Relaxed structures: Bi(0001) on LaOCl(001) (matlockite structure)

The metal film is strained to fit the substrate, and the learned potential PET-MAD placed it. DFT then relaxed the substrate's upper half and the film's two nearest planes, with the rest of the film rigid.

The strained film alone (42 Bi atoms), relaxed in r2SCAN+rVV10:
42
Lattice="-8.203 0 0 -4.1015 -16.4061 0 0 0 35.7379" pbc="T T F"
Bi -10.167 -12.238 20.6
Bi -1.959 -7.586 20.607
Bi -6.052 -5.154 20.631
Bi -1.947 -2.904 20.644
Bi -6.061 -0.482 20.605
Bi -6.041 -14.593 20.672
Bi -6.043 -9.866 20.664
Bi -11.504 -14.566 22.177
Bi -7.451 -12.228 22.161
Bi -3.305 -9.906 22.174
Bi -7.442 -7.513 22.156
Bi -3.325 -5.239 22.163
Bi -7.419 -2.825 22.168
Bi -3.343 -0.541 22.161
Bi -8.823 -14.576 24.531
Bi -4.721 -12.232 24.531
Bi -8.823 -9.888 24.531
Bi -4.721 -7.544 24.531
Bi -8.823 -5.201 24.531
Bi -4.721 -2.857 24.531
Bi -0.62 -0.513 24.531
Bi -6.089 -14.576 26.144
Bi -10.19 -12.232 26.144
Bi -6.089 -9.888 26.144
Bi -1.987 -7.544 26.144
Bi -6.089 -5.201 26.144
Bi -1.987 -2.857 26.144
Bi -6.089 -0.513 26.144
Bi -11.557 -14.576 28.542
Bi -7.456 -12.232 28.542
Bi -3.354 -9.888 28.542
Bi -7.456 -7.544 28.542
Bi -3.354 -5.201 28.542
Bi -7.456 -2.857 28.542
Bi -3.354 -0.513 28.542
Bi -8.823 -14.576 30.155
Bi -4.721 -12.232 30.155
Bi -8.823 -9.888 30.155
Bi -4.721 -7.544 30.155
Bi -8.823 -5.201 30.155
Bi -4.721 -2.857 30.155
Bi -0.62 -0.513 30.155

The substrate's slab alone (32 Cl, 32 La and 32 O atoms), relaxed in r2SCAN+rVV10:
96
Lattice="-8.203 0 0 -4.1015 -16.4061 0 0 0 35.7379" pbc="T T F"
Cl -10.255 -12.306 5.5
Cl -6.153 -12.306 5.5
Cl -6.153 -8.204 5.5
Cl -2.052 -8.204 5.5
Cl -6.153 -4.103 5.5
Cl -2.052 -4.103 5.5
Cl -6.153 -0.001 5.5
Cl -2.052 -0.001 5.5
La -8.204 -14.356 6.896
La -4.103 -14.356 6.896
La -8.204 -10.255 6.896
La -4.103 -10.255 6.896
La -8.204 -6.153 6.896
La -4.103 -6.153 6.896
La -8.204 -2.052 6.896
La -4.103 -2.052 6.896
O -10.256 -14.357 8.108
O -6.154 -14.357 8.108
O -8.205 -12.306 8.108
O -4.103 -12.306 8.108
O -10.256 -10.255 8.108
O -6.154 -10.255 8.108
O -8.205 -8.204 8.108
O -4.103 -8.204 8.108
O -6.154 -6.153 8.108
O -2.053 -6.153 8.108
O -8.205 -4.103 8.108
O -4.103 -4.103 8.108
O -6.154 -2.052 8.108
O -2.052 -2.052 8.108
O -4.103 -0.001 8.108
O -0.002 -0.001 8.108
La -10.255 -12.306 9.319
La -6.154 -12.306 9.319
La -6.154 -8.204 9.319
La -2.052 -8.204 9.319
La -6.154 -4.103 9.319
La -2.052 -4.103 9.319
La -6.154 -0.001 9.319
La -2.052 -0.001 9.319
Cl -8.203 -14.355 10.651
Cl -4.101 -14.355 10.651
Cl -8.203 -10.254 10.651
Cl -4.101 -10.254 10.651
Cl -8.203 -6.152 10.651
Cl -4.101 -6.152 10.651
Cl -8.203 -2.051 10.651
Cl -4.101 -2.051 10.651
Cl -10.254 -12.305 12.461
Cl -6.152 -12.305 12.461
Cl -6.152 -8.203 12.461
Cl -2.051 -8.203 12.461
Cl -6.152 -4.102 12.461
Cl -2.051 -4.102 12.461
Cl -6.152 0 12.461
Cl -2.051 0 12.461
La -8.204 -14.356 13.79
La -4.103 -14.356 13.79
La -8.204 -10.255 13.79
La -4.103 -10.255 13.79
La -8.204 -6.153 13.79
La -4.103 -6.153 13.79
La -8.204 -2.051 13.79
La -4.103 -2.051 13.79
O -10.256 -14.356 15.001
O -6.154 -14.356 15.001
O -8.205 -12.306 15
O -4.103 -12.306 15
O -10.256 -10.255 15.001
O -6.154 -10.255 15.001
O -8.205 -8.204 15
O -4.103 -8.204 15
O -6.154 -6.153 15.001
O -2.053 -6.153 15.001
O -8.205 -4.102 15
O -4.103 -4.102 15
O -6.154 -2.052 15.001
O -2.053 -2.052 15.001
O -4.103 -0.001 15
O -0.002 -0.001 15
La -10.255 -12.306 16.211
La -6.154 -12.306 16.211
La -6.154 -8.204 16.211
La -2.052 -8.204 16.211
La -6.154 -4.103 16.211
La -2.052 -4.103 16.211
La -6.154 -0.001 16.211
La -2.052 -0.001 16.211
Cl -8.204 -14.357 17.608
Cl -4.103 -14.357 17.608
Cl -8.204 -10.255 17.608
Cl -4.103 -10.255 17.608
Cl -8.204 -6.153 17.608
Cl -4.103 -6.153 17.608
Cl -8.204 -2.052 17.608
Cl -4.103 -2.052 17.608

The strained film alone (42 Bi atoms), relaxed in r2SCAN+rVV10:
42
Lattice="-8.203 0 0 -4.1015 -16.4061 0 0 0 35.7379" pbc="T T F"
Bi -4.39 -14.609 20.001
Bi -8.492 -12.265 20.001
Bi -4.39 -9.921 20.001
Bi -8.492 -7.577 20.001
Bi -4.39 -5.234 20.001
Bi -8.492 -2.89 20.001
Bi -4.39 -0.546 20.001
Bi -9.862 -14.608 21.533
Bi -5.76 -12.264 21.533
Bi -9.862 -9.92 21.533
Bi -5.76 -7.576 21.533
Bi -1.659 -5.233 21.533
Bi -5.76 -2.889 21.533
Bi -1.659 -0.545 21.533
Bi -7.171 -14.613 23.88
Bi -3.07 -12.27 23.88
Bi -7.171 -9.926 23.88
Bi -3.07 -7.582 23.88
Bi -7.171 -5.239 23.88
Bi -3.07 -2.895 23.88
Bi -7.171 -0.551 23.88
Bi -4.437 -14.613 25.493
Bi -8.538 -12.27 25.493
Bi -4.437 -9.926 25.493
Bi -8.538 -7.582 25.493
Bi -4.437 -5.239 25.493
Bi -8.538 -2.895 25.493
Bi -4.437 -0.551 25.493
Bi -9.905 -14.613 27.891
Bi -5.804 -12.27 27.891
Bi -9.905 -9.926 27.891
Bi -5.804 -7.582 27.891
Bi -1.702 -5.239 27.891
Bi -5.804 -2.895 27.891
Bi -1.702 -0.551 27.891
Bi -7.171 -14.613 29.504
Bi -3.07 -12.27 29.504
Bi -7.171 -9.926 29.504
Bi -3.07 -7.582 29.504
Bi -7.171 -5.239 29.504
Bi -3.07 -2.895 29.504
Bi -7.171 -0.551 29.504
